Relaxed structures: Pd3In2As

Films of Pd3In2As with (100) faces were cut to different thicknesses. Each has the bulk's composition, and bare surfaces. Indices refer to the conventional cell of the ordered crystal (Cmc21). The in-plane lattice was held at the bulk's, and all atoms relaxed.

The (100) surface of Pd3In2As (Cmc21), 5.8 Å film, relaxed in PBEsol (doubtful: the cells may differ in a second way, such as a distortion that only some of them made, so their differences needn't come from the stated change):
12
Lattice="5.6018 0 0 0 6.8242 0 0 0 17.2943" pbc="T T F"
In 4.512 2.178 6.595
In 1.711 4.646 6.595
Pd 2.721 0.247 7.202
Pd 5.522 6.577 7.202
As 1.102 1.38 8.647
Pd 2.866 3.1 8.647
Pd 0.065 3.724 8.647
As 3.903 5.444 8.647
Pd 2.721 0.247 10.092
Pd 5.522 6.577 10.092
In 4.512 2.178 10.7
In 1.711 4.646 10.7

The (100) surface of Pd3In2As (Cmc21), 17.4 Å film, relaxed in PBEsol (doubtful: the cells may differ in a second way, such as a distortion that only some of them made, so their differences needn't come from the stated change):
36
Lattice="5.6018 0 0 0 6.8242 0 0 0 28.8643" pbc="T T F"
In 3.942 2.109 6.705
In 1.141 4.715 6.705
Pd 0.142 0.292 7.413
Pd 2.943 6.533 7.413
Pd 0.025 3.092 8.676
Pd 2.825 3.732 8.676
As 1.805 1.42 8.769
As 4.606 5.404 8.769
Pd 0.12 0.236 10.292
Pd 2.921 6.588 10.292
In 4.063 2.346 10.796
In 1.262 4.479 10.796
In 1.644 1.085 12.369
In 4.445 5.739 12.369
Pd 5.562 3.151 12.905
Pd 2.761 3.673 12.905
Pd 0.033 0.348 14.432
As 3.86 2.013 14.432
As 1.059 4.811 14.432
Pd 2.834 6.476 14.432
Pd 5.562 3.151 15.96
Pd 2.761 3.673 15.96
In 1.644 1.085 16.496
In 4.445 5.739 16.496
In 4.063 2.346 18.068
In 1.262 4.479 18.068
Pd 0.12 0.236 18.572
Pd 2.921 6.588 18.572
As 1.805 1.42 20.096
As 4.606 5.404 20.096
Pd 0.025 3.092 20.189
Pd 2.825 3.732 20.189
Pd 0.142 0.292 21.451
Pd 2.943 6.533 21.451
In 3.942 2.109 22.159
In 1.141 4.715 22.159
